Relaxed structures from a DFT study of the reaction Mo(CO)2* → Mo(CO)* + CO* on Mo(321) precovered with 10.8 N per nm²

They can include metastable forms and reference structures, such as a clean host or a free molecule. Learned potentials proposed many of the starting structures, and made any amorphous part.

A slab (Mo66N12), relaxed in rev-vdW-DF2 with the first 30 atoms held:
78
Lattice="9.9571 0 0 -1.9914 11.1768 0 0 0 25" pbc="T T F"
Mo 0 0 6
Mo 7.966 1.863 6
Mo 5.974 3.726 6
Mo 3.983 5.588 6
Mo 1.991 7.451 6
Mo 0 9.314 6
Mo 2.987 0.532 6.841
Mo 0.996 2.395 6.841
Mo 8.961 4.258 6.841
Mo 6.97 6.121 6.841
Mo 4.978 7.983 6.841
Mo 2.987 9.846 6.841
Mo 5.974 1.065 7.683
Mo 3.983 2.927 7.683
Mo 1.991 4.79 7.683
Mo 0 6.653 7.683
Mo 7.966 8.516 7.683
Mo 5.974 10.379 7.683
Mo 8.961 1.597 8.525
Mo 6.97 3.46 8.525
Mo 4.978 5.322 8.525
Mo 2.987 7.185 8.525
Mo 0.996 9.048 8.525
Mo -0.996 10.911 8.525
Mo 3.983 0.266 9.366
Mo 1.991 2.129 9.366
Mo 0 3.992 9.366
Mo 7.966 5.854 9.366
Mo 5.974 7.717 9.366
Mo 3.983 9.58 9.366
Mo 6.958 0.805 10.201
Mo 5.005 2.63 10.182
Mo 3.016 4.511 10.186
Mo 0.993 6.365 10.165
Mo -0.998 8.244 10.192
Mo 6.952 10.114 10.204
Mo 0.021 1.314 11.032
Mo 7.992 3.17 11.049
Mo -0.01 10.634 11.046
Mo 6.036 5.044 11.074
Mo 4.007 6.926 11.076
Mo 1.988 8.765 11.088
Mo 3.057 1.834 11.891
Mo 1.051 3.658 11.893
Mo 6.987 7.408 11.926
Mo 2.999 11.16 11.858
Mo -0.961 5.493 11.977
Mo 5.022 9.305 12.014
Mo 4.149 4.138 12.643
Mo 1.998 6.009 12.631
Mo 7.997 0.564 12.703
Mo -0.043 7.877 12.668
Mo 7.947 9.823 12.743
Mo 6.131 2.428 12.961
Mo 4.667 6.681 13.558
Mo 2.661 8.428 13.621
Mo 0.829 10.355 13.645
Mo 1 1.113 13.666
Mo 9.026 3.043 13.674
Mo 7.177 5.173 13.827
N 6.535 7.115 13.887
N 4.619 8.883 14.068
N 9.294 0.166 14.239
N 3.345 5.28 14.159
N 1.251 7.142 14.196
N -0.651 9.152 14.215
Mo 3.765 10.823 14.222
Mo 3.841 1.628 14.282
N 7.123 3.279 14.358
Mo 2.045 3.732 14.358
Mo -0.06 5.655 14.56
Mo 6.208 9.876 14.897
Mo 7.977 7.919 14.968
N 2.054 1.879 15.097
N 0.2 3.831 15.112
N 2.074 10.822 15.099
N 8.245 5.99 15.413
N 7.146 8.978 16.262
